Relaxed crystal structures

Sr5Cr2O7 (Immm), relaxed in r2SCAN:
{"group": "Immm", "cell": {"a": 3.522, "b": 3.889, "c": 30.974}, "sites": [["Sr", "2a", 0, 0, 0], ["Sr", "4i", 0, 0, 0.4172], ["Sr", "4i", 0, 0, 0.2918], ["Cr", "4i", 0, 0, 0.1457], ["O", "2c", 0.5, 0.5, 0], ["O", "4i", 0, 0, 0.0805], ["O", "4i", 0, 0, 0.2109], ["O", "4j", 0.5, 0, 0.3544]]}

Sr2Ca3Cr2O7 (Immm), relaxed in r2SCAN:
{"group": "Immm", "cell": {"a": 3.384, "b": 3.825, "c": 29.945}, "sites": [["Sr", "4i", 0, 0, 0.4175], ["Ca", "2a", 0, 0, 0], ["Ca", "4i", 0, 0, 0.29], ["Cr", "4i", 0, 0, 0.1477], ["O", "2c", 0.5, 0.5, 0], ["O", "4i", 0, 0, 0.0791], ["O", "4i", 0, 0, 0.2139], ["O", "4j", 0.5, 0, 0.3508]]}

Ba5Cr2O7 (Immm), relaxed in r2SCAN:
{"group": "Immm", "cell": {"a": 3.833, "b": 4.031, "c": 32.405}, "sites": [["Ba", "2a", 0, 0, 0], ["Ba", "4i", 0, 0, 0.4152], ["Ba", "4i", 0, 0, 0.2923], ["Cr", "4i", 0, 0, 0.1461], ["O", "2c", 0.5, 0.5, 0], ["O", "4i", 0, 0, 0.0839], ["O", "4i", 0, 0, 0.2082], ["O", "4j", 0.5, 0, 0.3537]]}
